Relaxed structures from a DFT study of Be on Zn's site at the coherent twin boundary on (111) in ZnTe (F-43m)

They can include metastable forms and reference structures, such as a clean host or a free molecule. Learned potentials proposed many of the starting structures, and made any amorphous part.

A guest at one site (BeTe120Zn119), relaxed in r2SCAN:
240
Lattice="12.9704 -7.4884 0 0 14.9769 0 0 0 35.3345" pbc="T T T"
Zn 10.818 -3.75 0.006
Zn 6.476 3.739 0.006
Zn 2.162 11.244 0.006
Te 6.491 -3.747 2.636
Te -0.001 -0.001 2.636
Te 4.325 -0.001 2.637
Te 8.652 -0.004 2.636
Te 2.162 3.746 2.636
Te 10.803 3.741 2.636
Te 0.001 7.495 2.636
Te 4.323 7.495 2.636
Te 8.642 7.485 2.636
Te 10.829 -3.756 2.658
Te 6.465 3.733 2.659
Te 2.162 11.256 2.659
Zn 8.654 -4.995 3.52
Zn 10.815 -1.252 3.52
Zn 6.488 -1.25 3.513
Zn 8.641 2.493 3.521
Zn 2.162 6.243 3.513
Zn 6.479 6.237 3.521
Zn 10.806 6.239 3.513
Zn 0 9.992 3.52
Zn 4.323 9.992 3.521
Zn 2.162 -1.221 3.553
Zn 0.024 2.482 3.554
Zn 4.3 2.483 3.553
Te 8.672 -5.003 6.167
Te 6.491 -1.251 6.158
Te 10.831 -1.264 6.166
Te 2.162 -1.107 6.211
Te 0.123 2.426 6.211
Te 4.201 2.426 6.211
Te 8.622 2.485 6.167
Te 2.162 6.247 6.158
Te 6.463 6.224 6.167
Te 10.803 6.237 6.158
Te 0.003 10.012 6.167
Te 4.321 10.012 6.167
Zn 10.854 -6.246 7.046
Zn 4.306 -2.454 7.046
Zn 8.656 -2.501 7.046
Be 2.162 1.248 7.043
Zn 6.44 1.243 7.047
Zn 10.809 1.248 7.044
Zn 0.027 4.957 7.047
Zn 4.297 4.956 7.047
Zn 8.638 4.987 7.046
Zn 2.162 8.747 7.046
Zn 6.486 8.737 7.043
Zn 0.018 12.522 7.047
Te 2.162 1.248 9.553
Te 10.811 -6.242 9.702
Te 4.323 -2.494 9.702
Te 8.647 -2.496 9.703
Te 6.483 1.247 9.702
Te 10.809 1.248 9.701
Te 0.002 4.991 9.702
Te 4.321 4.991 9.702
Te 8.647 4.992 9.703
Te 2.162 8.737 9.703
Te 6.485 8.736 9.701
Te 0 12.483 9.703
Zn 8.647 -4.993 10.588
Zn 2.162 -1.221 10.552
Zn 6.485 -1.248 10.589
Zn 10.809 -1.249 10.587
Zn 0.024 2.482 10.551
Zn 4.3 2.483 10.552
Zn 8.646 2.496 10.588
Zn 2.162 6.24 10.589
Zn 6.485 6.24 10.588
Zn 10.808 6.241 10.589
Zn 0 9.985 10.588
Zn 4.323 9.985 10.588
Te 8.649 -4.994 13.232
Te 2.162 -1.234 13.204
Te 6.486 -1.249 13.234
Te 10.812 -1.249 13.232
Te 0.012 2.489 13.204
Te 4.312 2.489 13.205
Te 8.645 2.494 13.232
Te 2.162 6.241 13.234
Te 6.483 6.24 13.233
Te 10.808 6.24 13.234
Te -0.001 9.987 13.232
Te 4.324 9.987 13.232
Zn 10.82 -3.751 14.1
Zn 6.488 -3.745 14.116
Zn 0.002 0.001 14.109
Zn 4.321 0.001 14.109
Zn 8.649 -0.002 14.116
Zn 2.162 3.742 14.109
Zn 6.474 3.737 14.1
Zn 10.806 3.744 14.116
Zn 0.001 7.491 14.116
Zn 4.322 7.491 14.116
Zn 8.646 7.486 14.116
Zn 2.162 11.246 14.1
Te 6.487 -3.745 16.764
Te 10.814 -3.747 16.752
Te 0.001 0.001 16.757
Te 4.323 0.001 16.757
Te 8.648 -0.001 16.764
Te 2.162 3.743 16.757
Te 6.48 3.741 16.752
Te 10.808 3.744 16.764
Te 0 7.49 16.764
Te 4.323 7.49 16.764
Te 8.646 7.487 16.764
Te 2.162 11.238 16.752
Zn 10.81 -6.241 17.643
Zn 4.323 -2.495 17.643
Zn 8.652 -2.499 17.642
Zn 2.162 1.248 17.644
Zn 6.484 1.248 17.643
Zn 10.809 1.248 17.648
Zn 0.001 4.991 17.643
Zn 4.323 4.991 17.643
Zn 8.642 4.989 17.642
Zn 2.162 8.742 17.642
Zn 6.485 8.736 17.648
Zn 0 12.482 17.644
Te 10.809 -6.241 20.292
Te 4.324 -2.496 20.292
Te 8.649 -2.498 20.291
Te 2.162 1.248 20.293
Te 6.485 1.248 20.292
Te 10.809 1.248 20.296
Te 0.001 4.992 20.292
Te 4.323 4.992 20.292
Te 8.645 4.991 20.292
Te 2.162 8.739 20.292
Te 6.485 8.736 20.296
Te 0 12.481 20.292
Zn 8.648 -4.993 21.178
Zn 2.162 -1.248 21.178
Zn 6.487 -1.249 21.175
Zn 10.81 -1.249 21.178
Zn 0 2.496 21.178
Zn 4.323 2.496 21.178
Zn 8.646 2.496 21.178
Zn 2.162 6.242 21.175
Zn 6.484 6.24 21.178
Zn 10.807 6.24 21.175
Zn 0 9.985 21.178
Zn 4.323 9.985 21.178
Te 8.647 -4.993 23.826
Te 2.162 -1.248 23.826
Te 6.486 -1.248 23.824
Te 10.809 -1.248 23.826
Te 0.001 2.496 23.826
Te 4.323 2.496 23.826
Te 8.647 2.496 23.826
Te 2.162 6.241 23.824
Te 6.485 6.24 23.826
Te 10.808 6.24 23.824
Te 0 9.985 23.826
Te 4.324 9.985 23.826
Zn 6.486 -3.744 24.715
Zn 10.809 -3.745 24.715
Zn -0.001 -0.001 24.716
Zn 4.324 -0.001 24.716
Zn 8.647 -0.001 24.715
Zn 2.162 3.745 24.716
Zn 6.485 3.744 24.715
Zn 10.808 3.744 24.715
Zn 0 7.488 24.715
Zn 4.323 7.488 24.715
Zn 8.647 7.488 24.715
Zn 2.162 11.233 24.715
Te 6.486 -3.744 27.374
Te 10.809 -3.744 27.373
Te 0 0 27.374
Te 4.325 0 27.374
Te 8.647 0 27.374
Te 2.162 3.745 27.374
Te 6.485 3.744 27.373
Te 10.809 3.745 27.374
Te 0.001 7.488 27.374
Te 4.324 7.488 27.374
Te 8.648 7.488 27.374
Te 2.162 11.233 27.373
Zn 8.648 -4.992 28.262
Zn 2.162 -1.248 28.262
Zn 6.486 -1.248 28.265
Zn 10.809 -1.248 28.262
Zn 0 2.496 28.262
Zn 4.324 2.496 28.262
Zn 8.647 2.496 28.262
Zn 2.162 6.241 28.265
Zn 6.486 6.24 28.262
Zn 10.808 6.24 28.265
Zn 0.001 9.985 28.262
Zn 4.324 9.985 28.262
Te 8.648 -4.992 30.908
Te 2.162 -1.248 30.909
Te 6.488 -1.249 30.913
Te 10.809 -1.249 30.908
Te 0 2.496 30.909
Te 4.324 2.496 30.909
Te 8.647 2.496 30.908
Te 2.162 6.243 30.913
Te 6.485 6.24 30.908
Te 10.807 6.239 30.913
Te 0 9.985 30.908
Te 4.324 9.985 30.908
Zn 10.809 -6.24 31.794
Zn 4.324 -2.496 31.794
Zn 8.651 -2.498 31.797
Zn 2.162 1.248 31.791
Zn 6.486 1.248 31.794
Zn 10.809 1.248 31.79
Zn 0 4.992 31.794
Zn 4.324 4.992 31.794
Zn 8.644 4.99 31.798
Zn 2.162 8.74 31.797
Zn 6.486 8.737 31.79
Zn 0 12.481 31.794
Te 10.808 -6.241 34.443
Te 4.325 -2.496 34.443
Te 8.656 -2.501 34.447
Te 2.162 1.248 34.439
Te 6.486 1.247 34.443
Te 10.809 1.248 34.438
Te 0.001 4.994 34.443
Te 4.323 4.994 34.443
Te 8.639 4.987 34.447
Te 2.162 8.746 34.447
Te 6.486 8.736 34.438
Te -0.001 12.48 34.443
Zn 6.489 -3.745 35.323
Zn 0 0 35.323
Zn 4.323 0 35.323
Zn 8.65 -0.002 35.323
Zn 2.162 3.744 35.323
Zn 10.806 3.743 35.323
Zn 0.001 7.492 35.323
Zn 4.323 7.492 35.323
Zn 8.645 7.486 35.324

A guest at one site (BeTe120Zn119), relaxed in r2SCAN:
240
Lattice="12.9704 -7.4884 0 0 14.9769 0 0 0 35.3345" pbc="T T T"
Te 6.486 -3.739 2.642
Te 10.812 -3.747 2.642
Te -0.001 0 2.638
Te 4.323 -0.003 2.633
Te 8.647 0 2.638
Te 2.159 3.746 2.633
Te 6.487 3.746 2.633
Te 10.805 3.741 2.643
Te 0.004 7.487 2.642
Te 4.323 7.489 2.638
Te 8.642 7.487 2.643
Te 2.161 11.238 2.643
Zn 8.647 -4.992 3.524
Zn 2.161 -1.242 3.53
Zn 6.485 -1.241 3.53
Zn 10.81 -1.248 3.52
Zn 0.005 2.493 3.529
Zn 4.323 2.496 3.497
Zn 8.641 2.493 3.53
Zn 2.167 6.238 3.529
Zn 6.479 6.238 3.529
Zn 10.807 6.24 3.52
Zn 0 9.985 3.524
Zn 4.323 9.986 3.52
Te 4.323 2.497 6.143
Te 8.647 -4.992 6.172
Te 2.163 -1.234 6.18
Te 6.483 -1.234 6.18
Te 10.809 -1.248 6.167
Te 0.012 2.491 6.179
Te 8.634 2.491 6.18
Te 2.173 6.233 6.179
Te 6.474 6.233 6.179
Te 10.807 6.24 6.167
Te 0 9.985 6.172
Te 4.323 9.986 6.167
Zn 10.812 -6.24 7.055
Zn 4.323 -2.494 7.053
Zn 8.645 -2.492 7.055
Zn 10.804 1.249 7.055
Zn 2.186 1.262 7.088
Zn 6.461 1.263 7.088
Zn 0.001 4.992 7.053
Zn 4.323 4.965 7.087
Zn 8.645 4.992 7.053
Zn 2.164 8.734 7.055
Zn 6.483 8.733 7.055
Zn 0.002 12.485 7.055
Te 10.833 -6.231 9.711
Te 8.627 -2.479 9.711
Te 12.966 -2.493 9.708
Te 10.784 1.257 9.711
Te 8.651 4.995 9.709
Te 2.166 8.711 9.711
Te 6.48 8.711 9.711
Te 0.019 12.498 9.711
Te 4.323 12.476 9.709
Te 2.284 1.319 9.755
Te 6.362 1.319 9.755
Te 4.323 4.851 9.755
Zn 8.646 -4.992 10.586
Zn 2.184 -1.21 10.59
Zn 6.461 -1.21 10.59
Zn 10.801 -1.244 10.592
Zn 0.043 2.498 10.59
Be 4.323 2.496 10.589
Zn 8.602 2.498 10.59
Zn 2.183 6.202 10.59
Zn 6.464 6.202 10.59
Zn 10.815 6.245 10.592
Zn -0.001 9.985 10.586
Zn 4.323 9.977 10.592
Te 4.323 2.496 13.082
Te 8.647 -4.992 13.232
Te 2.161 -1.245 13.235
Te 6.486 -1.245 13.234
Te 10.809 -1.248 13.237
Te 0.002 2.494 13.234
Te 8.645 2.494 13.234
Te 2.164 6.24 13.234
Te 6.482 6.24 13.234
Te 10.808 6.241 13.237
Te 0 9.985 13.232
Te 4.323 9.985 13.237
Zn 6.485 -3.743 14.115
Zn 10.809 -3.745 14.115
Zn 0 0 14.119
Zn 4.323 0.028 14.076
Zn 8.647 0 14.118
Zn 2.185 3.73 14.076
Zn 6.461 3.731 14.077
Zn 10.807 3.744 14.115
Zn 0.001 7.488 14.115
Zn 4.323 7.489 14.118
Zn 8.645 7.489 14.115
Zn 2.161 11.234 14.115
Te 4.324 0.014 16.732
Te 2.174 3.737 16.732
Te 6.473 3.737 16.732
Te 6.486 -3.742 16.762
Te 10.811 -3.747 16.762
Te -0.001 -0.001 16.765
Te 8.648 -0.001 16.765
Te 10.807 3.742 16.762
Te 0.003 7.488 16.762
Te 4.324 7.489 16.765
Te 8.644 7.488 16.762
Te 2.161 11.235 16.762
Zn 4.323 -2.482 17.629
Zn 8.65 -2.497 17.646
Zn 2.165 1.249 17.638
Zn 6.483 1.249 17.638
Zn 10.81 1.246 17.646
Zn 0.012 4.985 17.629
Zn 4.323 4.989 17.638
Zn 8.635 4.985 17.629
Zn 12.968 4.992 17.646
Zn 2.163 8.739 17.646
Zn 6.484 8.739 17.646
Zn 10.807 8.734 17.646
Te 4.324 -2.491 20.281
Te 8.649 -2.497 20.294
Te 2.163 1.248 20.287
Te 6.484 1.248 20.287
Te 10.81 1.247 20.294
Te 0.006 4.989 20.281
Te 4.324 4.99 20.287
Te 8.642 4.989 20.281
Te 2.162 8.737 20.294
Te 6.485 8.737 20.294
Te 10.808 8.735 20.294
Te -0.001 12.48 20.294
Zn 8.647 -4.993 21.178
Zn 10.814 -1.252 21.172
Zn 2.162 -1.247 21.173
Zn 6.485 -1.247 21.173
Zn 0.002 2.495 21.173
Zn 4.324 2.496 21.174
Zn 8.646 2.495 21.173
Zn 2.163 6.239 21.173
Zn 6.484 6.239 21.173
Zn 10.803 6.237 21.172
Zn 0 9.984 21.178
Zn 4.324 9.99 21.172
Te 8.647 -4.993 23.825
Te 2.162 -1.248 23.821
Te 6.485 -1.248 23.821
Te 10.811 -1.25 23.821
Te 0.001 2.495 23.821
Te 4.324 2.496 23.822
Te 8.647 2.495 23.821
Te 2.162 6.239 23.821
Te 6.485 6.239 23.821
Te 10.807 6.239 23.821
Te 0 9.984 23.825
Te 4.324 9.987 23.821
Zn 6.485 -3.744 24.713
Zn 10.81 -3.745 24.713
Zn 4.324 0 24.712
Zn 8.648 -0.001 24.71
Zn 2.162 3.743 24.712
Zn 6.485 3.743 24.712
Zn 10.808 3.743 24.713
Zn 0.001 7.487 24.713
Zn 4.324 7.489 24.71
Zn 8.646 7.487 24.713
Zn 2.162 11.233 24.713
Zn -0.001 14.976 24.71
Te 6.486 -3.745 27.371
Te 10.809 -3.745 27.371
Te 0 -0.001 27.369
Te 4.324 -0.001 27.371
Te 8.647 -0.001 27.369
Te 2.162 3.744 27.37
Te 6.486 3.744 27.371
Te 10.809 3.744 27.371
Te 0 7.488 27.371
Te 4.324 7.488 27.369
Te 8.647 7.488 27.371
Te 2.162 11.232 27.371
Zn 8.647 -4.993 28.26
Zn 2.162 -1.248 28.259
Zn 6.486 -1.248 28.259
Zn 10.809 -1.248 28.259
Zn 0 2.495 28.259
Zn 4.324 2.496 28.258
Zn 8.648 2.495 28.259
Zn 2.163 6.24 28.259
Zn 6.485 6.24 28.259
Zn 10.81 6.24 28.259
Zn 0.001 9.984 28.26
Zn 4.324 9.984 28.259
Te 8.647 -4.993 30.907
Te 2.162 -1.249 30.906
Te 6.486 -1.249 30.906
Te 10.808 -1.248 30.906
Te 0 2.496 30.906
Te 4.324 2.496 30.905
Te 8.648 2.496 30.906
Te 2.162 6.241 30.906
Te 6.486 6.24 30.906
Te 10.81 6.241 30.906
Te 0 9.984 30.907
Te 4.324 9.983 30.906
Zn 10.809 -6.241 31.792
Zn 4.324 -2.498 31.789
Zn 8.647 -2.497 31.792
Zn 2.162 1.248 31.789
Zn 6.486 1.248 31.789
Zn 10.809 1.248 31.792
Zn -0.001 4.992 31.789
Zn 4.324 4.992 31.789
Zn 8.648 4.992 31.789
Zn 2.162 8.736 31.792
Zn 6.486 8.736 31.792
Zn 0 12.48 31.792
Te 10.808 -6.241 34.442
Te 8.648 -2.497 34.442
Te 12.969 -2.495 34.438
Te 2.162 1.248 34.438
Te 6.485 1.248 34.438
Te 10.81 1.247 34.442
Te 4.324 4.992 34.438
Te 8.649 4.993 34.438
Te 2.162 8.738 34.441
Te 6.485 8.738 34.441
Te -0.001 12.48 34.442
Te 4.324 12.479 34.438
Zn 6.486 -3.743 35.328
Zn 10.81 -3.745 35.327
Zn 0 0 35.324
Zn 4.324 -0.002 35.319
Zn 8.647 0 35.324
Zn 2.16 3.745 35.319
Zn 6.487 3.745 35.319
Zn 10.807 3.743 35.328
Zn 0.002 7.488 35.328
Zn 4.324 7.488 35.324
Zn 8.645 7.488 35.328
Zn 2.162 11.234 35.328

A guest at one site (BeTe120Zn119), relaxed in r2SCAN:
240
Lattice="12.9704 -7.4884 0 0 14.9769 0 0 0 35.3345" pbc="T T T"
Zn 4.324 0.028 0.025
Zn 2.187 3.729 0.025
Zn 6.461 3.729 0.025
Te 10.833 -3.755 2.636
Te 6.483 -3.719 2.636
Te 8.652 -0.003 2.63
Te 10.785 3.733 2.636
Te 0.021 7.473 2.636
Te 4.324 7.493 2.63
Te 8.626 7.472 2.636
Te 12.967 7.486 2.63
Te 2.165 11.258 2.636
Te 4.324 0.141 2.684
Te 2.284 3.673 2.684
Te 6.363 3.673 2.684
Zn 8.648 -4.993 3.509
Zn 10.817 -1.253 3.509
Zn 2.182 -1.21 3.511
Zn 6.466 -1.209 3.511
Zn 0.044 2.493 3.511
Be 4.324 2.495 3.516
Zn 8.603 2.493 3.511
Zn 2.186 6.203 3.511
Zn 6.462 6.203 3.512
Zn 10.801 6.236 3.509
Zn 0 9.984 3.509
Zn 4.324 9.993 3.509
Te 4.324 2.496 6.01
Te 8.647 -4.992 6.156
Te 2.163 -1.248 6.156
Te 6.484 -1.248 6.156
Te 10.809 -1.249 6.156
Te 0.001 2.496 6.157
Te 8.646 2.496 6.157
Te 2.162 6.239 6.156
Te 6.485 6.239 6.157
Te 10.808 6.24 6.156
Te 0 9.984 6.156
Te 4.324 9.985 6.156
Zn 10.809 -6.242 7.043
Zn 4.324 -2.496 7.043
Zn 8.648 -2.495 7.043
Zn 10.809 1.247 7.043
Zn 2.184 1.261 7.005
Zn 6.464 1.26 7.006
Zn 0 4.992 7.043
Zn 4.323 4.966 7.005
Zn 8.647 4.992 7.043
Zn 2.163 8.736 7.043
Zn 6.485 8.737 7.043
Zn -0.001 12.481 7.044
Te 10.81 -6.24 9.7
Te 4.323 -2.497 9.699
Te 8.646 -2.495 9.7
Te 10.807 1.249 9.7
Te 2.172 1.254 9.671
Te 6.475 1.254 9.671
Te -0.001 4.993 9.699
Te 4.323 4.98 9.671
Te 8.648 4.993 9.699
Te 2.162 8.735 9.7
Te 6.485 8.735 9.7
Te 0.001 12.482 9.7
Zn 8.647 -4.993 10.587
Zn 2.164 -1.239 10.576
Zn 6.483 -1.239 10.576
Zn 10.808 -1.248 10.587
Zn 0.009 2.493 10.576
Zn 4.323 2.496 10.586
Zn 8.638 2.494 10.576
Zn 2.168 6.234 10.576
Zn 6.478 6.234 10.576
Zn 10.809 6.241 10.587
Zn 0 9.984 10.587
Zn 4.323 9.984 10.587
Te 8.647 -4.992 13.232
Te 2.162 -1.244 13.225
Te 6.485 -1.244 13.225
Te 10.809 -1.248 13.233
Te 0.003 2.494 13.225
Te 4.324 2.496 13.229
Te 8.644 2.495 13.225
Te 2.165 6.239 13.225
Te 6.482 6.239 13.225
Te 10.808 6.24 13.233
Te 0 9.985 13.232
Te 4.323 9.986 13.233
Zn 6.485 -3.74 14.112
Zn 10.812 -3.746 14.112
Zn 0 0 14.114
Zn 4.323 0 14.113
Zn 8.646 0 14.114
Zn 2.162 3.745 14.113
Zn 6.485 3.745 14.113
Zn 10.805 3.742 14.112
Zn 0.003 7.487 14.112
Zn 4.323 7.488 14.114
Zn 8.644 7.487 14.112
Zn 2.161 11.237 14.112
Te 6.485 -3.742 16.761
Te 10.81 -3.745 16.762
Te 0 0 16.763
Te 4.323 0.001 16.762
Te 8.647 0 16.763
Te 2.162 3.745 16.762
Te 6.485 3.745 16.762
Te 10.807 3.744 16.762
Te 0.001 7.488 16.761
Te 4.323 7.489 16.762
Te 8.646 7.488 16.762
Te 2.162 11.235 16.761
Zn 10.808 -6.241 17.646
Zn 4.323 -2.495 17.648
Zn 8.648 -2.496 17.646
Zn 2.162 1.248 17.647
Zn 6.485 1.248 17.647
Zn 10.809 1.248 17.646
Zn 0 4.992 17.648
Zn 4.323 4.993 17.647
Zn 8.646 4.992 17.648
Zn 2.162 8.738 17.646
Zn 6.485 8.738 17.646
Zn -0.001 12.481 17.646
Te 10.808 -6.24 20.295
Te 4.324 -2.495 20.296
Te 8.647 -2.496 20.295
Te 2.162 1.249 20.296
Te 6.485 1.249 20.296
Te 10.809 1.248 20.295
Te 0 4.993 20.297
Te 4.324 4.993 20.296
Te 8.647 4.993 20.297
Te 2.162 8.737 20.295
Te 6.485 8.737 20.295
Te 0 12.481 20.295
Zn 8.647 -4.992 21.18
Zn 2.161 -1.248 21.18
Zn 6.486 -1.248 21.18
Zn 10.809 -1.248 21.18
Zn 0 2.496 21.18
Zn 4.323 2.497 21.181
Zn 8.647 2.496 21.18
Zn 2.162 6.241 21.18
Zn 6.485 6.241 21.18
Zn 10.809 6.241 21.18
Zn 0 9.985 21.18
Zn 4.323 9.985 21.18
Te 8.647 -4.992 23.828
Te 2.161 -1.247 23.829
Te 6.486 -1.247 23.829
Te 10.809 -1.248 23.828
Te 0 2.496 23.829
Te 4.323 2.496 23.829
Te 8.647 2.496 23.829
Te 2.163 6.241 23.829
Te 6.484 6.241 23.829
Te 10.809 6.241 23.828
Te 0 9.985 23.828
Te 4.323 9.985 23.828
Zn 6.485 -3.744 24.717
Zn 10.809 -3.744 24.718
Zn -0.001 0 24.721
Zn 4.323 0 24.718
Zn 8.648 0 24.721
Zn 2.161 3.745 24.718
Zn 6.485 3.745 24.718
Zn 10.808 3.745 24.718
Zn 0 7.488 24.718
Zn 4.323 7.49 24.721
Zn 8.647 7.488 24.718
Zn 2.162 11.233 24.717
Te 6.485 -3.743 27.376
Te 10.81 -3.744 27.376
Te 4.324 0 27.376
Te 8.649 -0.001 27.38
Te 2.162 3.745 27.376
Te 6.486 3.745 27.376
Te 10.808 3.744 27.376
Te 0.001 7.488 27.376
Te 4.324 7.491 27.38
Te 8.647 7.488 27.376
Te 12.968 7.487 27.38
Te 2.162 11.234 27.376
Zn 8.647 -4.992 28.262
Zn 2.162 -1.248 28.266
Zn 6.486 -1.248 28.266
Zn 10.813 -1.25 28.269
Zn 0 2.497 28.266
Zn 4.324 2.496 28.264
Zn 8.647 2.497 28.266
Zn 2.162 6.241 28.266
Zn 6.486 6.241 28.266
Zn 10.806 6.239 28.27
Zn 0 9.985 28.262
Zn 4.324 9.989 28.269
Te 8.647 -4.992 30.908
Te 10.818 -1.253 30.917
Te 2.161 -1.248 30.913
Te 6.487 -1.248 30.913
Te 0 2.495 30.913
Te 4.324 2.496 30.91
Te 8.648 2.495 30.913
Te 2.163 6.241 30.913
Te 6.485 6.241 30.913
Te 10.8 6.235 30.917
Te 0 9.984 30.908
Te 4.324 9.995 30.917
Zn 4.324 -2.485 31.811
Zn 8.651 -2.497 31.793
Zn 2.162 1.248 31.793
Zn 6.485 1.248 31.793
Zn 10.811 1.245 31.793
Zn 0.01 4.987 31.811
Zn 4.324 4.992 31.793
Zn 8.638 4.987 31.811
Zn 12.967 4.992 31.793
Zn 2.163 8.739 31.793
Zn 6.484 8.739 31.793
Zn 10.807 8.734 31.793
Te 8.653 -2.499 34.44
Te 2.161 1.247 34.441
Te 6.487 1.247 34.441
Te 10.814 1.244 34.44
Te 4.324 4.993 34.441
Te 12.965 4.99 34.44
Te 2.163 8.742 34.44
Te 6.485 8.742 34.44
Te 10.804 8.732 34.44
Te 4.324 -2.473 34.463
Te 0.021 4.98 34.464
Te 8.626 4.98 34.464
Zn 6.485 -3.738 35.324
Zn 10.815 -3.748 35.324
Zn 8.65 -0.002 35.319
Zn 10.803 3.741 35.324
Zn 0.006 7.484 35.324
Zn 4.324 7.491 35.318
Zn 8.641 7.484 35.324
Zn 12.969 7.487 35.319
Zn 2.162 11.239 35.324
